Relaxed structures: P4/nmm LaOCl(001) on P63mc CdS(10-10)

5 cells of LaOCl(001) on 3 of CdS(10-10), with [100] along [1-210]; the film is strained by +1.2% and −1.0% in the plane and +0.1% along its normal. The learned potential PET-MAD placed the film on the substrate, for up to three pairs of terminations. DFT then relaxed up to 6 Å on each side of the interface, with the rest of the substrate held and the rest of the film rigid, and the same atoms of each slab alone.

The interface (36 Cd, 30 Cl, 30 La, 30 O and 36 S atoms), relaxed in r2SCAN+rVV10:
162
Lattice="4.1492 0 0 0 20.2823 0 0 0 53.76" pbc="T T F"
S 2.075 4.019 6.592
S 2.075 10.78 6.592
S 2.075 17.541 6.592
Cd 2.078 6.305 7.344
Cd 2.078 13.066 7.344
Cd 2.078 19.826 7.344
Cd 0 3.365 7.832
Cd 0 10.125 7.832
Cd 0 16.886 7.832
S 0.002 0.775 7.981
S 0.002 7.536 7.981
S 0.002 14.296 7.981
S 0 4.176 10.297
S 0 10.937 10.297
S 0 17.698 10.297
Cd 0 6.713 10.4
Cd 0 13.474 10.4
Cd 0 20.235 10.4
S 2.075 0.842 11.524
Cd 2.075 3.383 11.524
S 2.075 7.603 11.524
Cd 2.075 10.144 11.524
S 2.075 14.364 11.524
Cd 2.075 16.905 11.524
Cd 2.075 0.003 13.919
S 2.075 4.223 13.919
Cd 2.075 6.763 13.919
S 2.075 10.984 13.919
Cd 2.075 13.524 13.919
S 2.075 17.744 13.919
S 0 0.842 15.117
Cd 0 3.383 15.117
S 0 7.603 15.117
Cd 0 10.144 15.117
S 0 14.364 15.117
Cd 0 16.905 15.117
Cd 0 0.003 17.513
S 0 4.223 17.513
Cd 0 6.763 17.513
S 0 10.984 17.513
Cd 0 13.524 17.513
S 0 17.744 17.513
S 2.075 0.842 18.711
Cd 2.075 3.383 18.711
S 2.075 7.603 18.711
Cd 2.075 10.144 18.711
S 2.075 14.364 18.711
Cd 2.075 16.905 18.711
Cd 2.075 0.003 21.106
S 2.075 4.223 21.106
Cd 2.075 6.763 21.106
S 2.075 10.984 21.106
Cd 2.075 13.524 21.106
S 2.075 17.744 21.106
Cd 0 16.765 22.122
S 4.149 0.869 22.262
Cd 0 3.404 22.27
Cd 0 10.112 22.284
S 4.149 14.272 22.334
S 4.149 7.548 22.402
S 0.021 17.748 24.436
Cd 4.144 20.257 24.645
S 0 4.094 24.73
S 0.004 11.047 24.679
Cd 4.144 6.706 24.89
Cd 4.144 13.66 24.864
Cd 2.075 2.841 25.409
Cd 2.098 16.808 25.383
Cd 2.08 9.854 25.476
S 2.07 0.46 25.945
S 2.069 14.471 26.009
S 2.069 7.483 26.085
Cl 4.116 17.618 27.996
Cl 4.134 9.735 28.107
Cl 4.137 5.368 28.181
Cl 4.139 1.71 28.252
Cl 4.139 13.439 28.358
La 2.062 7.522 29.467
La 2.06 15.591 29.494
La 2.06 19.754 29.459
La 2.062 3.506 29.638
La 2.061 11.596 29.636
O 2.058 17.689 30.649
O 4.135 19.71 30.645
O 4.136 7.539 30.669
O 2.061 9.528 30.738
O 4.134 15.658 30.699
O 2.061 1.428 30.773
O 2.062 5.549 30.773
O 4.136 11.57 30.848
O 2.061 13.641 30.813
O 4.136 3.498 30.855
La 4.134 17.685 31.876
La 4.136 1.434 31.976
La 4.136 5.547 31.981
La 4.136 9.53 31.966
La 4.135 13.638 31.999
Cl 2.061 3.482 33.29
Cl 2.061 7.539 33.29
Cl 2.061 11.595 33.29
Cl 2.061 15.652 33.29
Cl 2.061 19.708 33.29
Cl 4.135 1.454 35.096
Cl 4.135 5.511 35.096
Cl 4.135 9.567 35.096
Cl 4.135 13.624 35.096
Cl 4.135 17.68 35.096
La 2.061 3.482 36.429
La 2.061 7.539 36.429
La 2.061 11.595 36.429
La 2.061 15.652 36.429
La 2.061 19.708 36.429
O 2.061 1.454 37.645
O 4.135 3.482 37.639
O 2.061 5.511 37.645
O 4.135 7.539 37.639
O 2.061 9.567 37.645
O 4.135 11.595 37.639
O 2.061 13.623 37.645
O 4.135 15.652 37.639
O 2.061 17.68 37.645
O 4.135 19.708 37.639
La 4.135 1.454 38.855
La 4.135 5.511 38.855
La 4.135 9.567 38.855
La 4.135 13.624 38.855
La 4.135 17.68 38.855
Cl 2.061 3.482 40.188
Cl 2.061 7.539 40.188
Cl 2.061 11.595 40.188
Cl 2.061 15.652 40.188
Cl 2.061 19.708 40.188
Cl 4.135 1.454 41.994
Cl 4.135 5.511 41.994
Cl 4.135 9.567 41.994
Cl 4.135 13.624 41.994
Cl 4.135 17.68 41.994
La 2.064 3.484 43.345
La 2.064 7.54 43.345
La 2.064 11.597 43.345
La 2.064 15.653 43.345
La 2.064 19.71 43.345
O 4.141 3.483 44.547
O 4.141 7.54 44.547
O 4.141 11.596 44.547
O 4.141 15.653 44.547
O 4.141 19.709 44.547
O 2.066 1.455 44.559
O 2.066 5.511 44.559
O 2.066 9.568 44.559
O 2.066 13.624 44.559
O 2.066 17.68 44.559
La 4.138 1.454 45.764
La 4.138 5.511 45.764
La 4.138 9.567 45.764
La 4.138 13.624 45.764
La 4.138 17.68 45.764
Cl 2.06 3.486 47.176
Cl 2.06 7.543 47.176
Cl 2.06 11.599 47.176
Cl 2.06 15.656 47.176
Cl 2.06 19.712 47.176

The strained slab of P4/nmm LaOCl(001) alone (30 Cl, 30 La and 30 O atoms), relaxed in r2SCAN+rVV10:
90
Lattice="4.1492 0 0 0 20.2823 0 0 0 33.6" pbc="T T F"
Cl 4.133 1.463 7.29
Cl 4.135 5.52 7.29
Cl 4.133 9.575 7.29
Cl 4.133 13.632 7.29
Cl 4.134 17.689 7.29
La 2.058 3.491 8.688
La 2.058 7.547 8.688
La 2.058 11.603 8.689
La 2.057 15.659 8.688
La 2.058 19.716 8.688
O 2.059 1.462 9.904
O 4.134 3.491 9.897
O 2.059 5.519 9.904
O 4.134 7.547 9.897
O 2.059 9.575 9.904
O 4.134 11.604 9.898
O 2.059 13.632 9.904
O 4.134 15.66 9.897
O 2.059 17.689 9.904
O 4.134 19.717 9.897
La 4.134 1.463 11.112
La 4.134 5.519 11.112
La 4.133 9.576 11.113
La 4.134 13.632 11.113
La 4.133 17.689 11.112
Cl 2.058 3.49 12.449
Cl 2.058 7.547 12.449
Cl 2.058 11.604 12.449
Cl 2.058 15.66 12.449
Cl 2.058 19.716 12.449
Cl 4.132 1.462 14.255
Cl 4.132 5.519 14.255
Cl 4.132 9.575 14.255
Cl 4.132 13.632 14.255
Cl 4.132 17.688 14.255
La 2.058 3.49 15.588
La 2.058 7.547 15.588
La 2.058 11.603 15.588
La 2.058 15.66 15.588
La 2.058 19.716 15.588
O 2.058 1.462 16.804
O 4.132 3.49 16.798
O 2.058 5.519 16.804
O 4.132 7.547 16.798
O 2.058 9.575 16.804
O 4.132 11.603 16.798
O 2.058 13.632 16.804
O 4.132 15.66 16.798
O 2.058 17.688 16.804
O 4.132 19.716 16.798
La 4.133 1.462 18.014
La 4.133 5.519 18.014
La 4.133 9.575 18.014
La 4.133 13.632 18.014
La 4.133 17.688 18.014
Cl 2.058 3.49 19.348
Cl 2.058 7.547 19.348
Cl 2.058 11.604 19.348
Cl 2.058 15.66 19.348
Cl 2.058 19.716 19.348
Cl 4.132 1.462 21.153
Cl 4.132 5.519 21.153
Cl 4.132 9.575 21.153
Cl 4.132 13.632 21.153
Cl 4.132 17.688 21.153
La 2.061 3.492 22.504
La 2.061 7.549 22.504
La 2.061 11.605 22.504
La 2.061 15.661 22.504
La 2.061 19.718 22.504
O 2.063 1.463 23.718
O 4.138 3.491 23.706
O 2.063 5.519 23.718
O 4.138 7.548 23.706
O 2.063 9.576 23.718
O 4.138 11.604 23.706
O 2.063 13.632 23.718
O 4.138 15.661 23.706
O 2.063 17.689 23.718
O 4.138 19.717 23.706
La 4.135 1.462 24.923
La 4.135 5.519 24.923
La 4.135 9.575 24.923
La 4.135 13.632 24.923
La 4.135 17.688 24.923
Cl 2.057 3.494 26.336
Cl 2.057 7.551 26.336
Cl 2.057 11.607 26.336
Cl 2.057 15.664 26.336
Cl 2.057 19.72 26.336
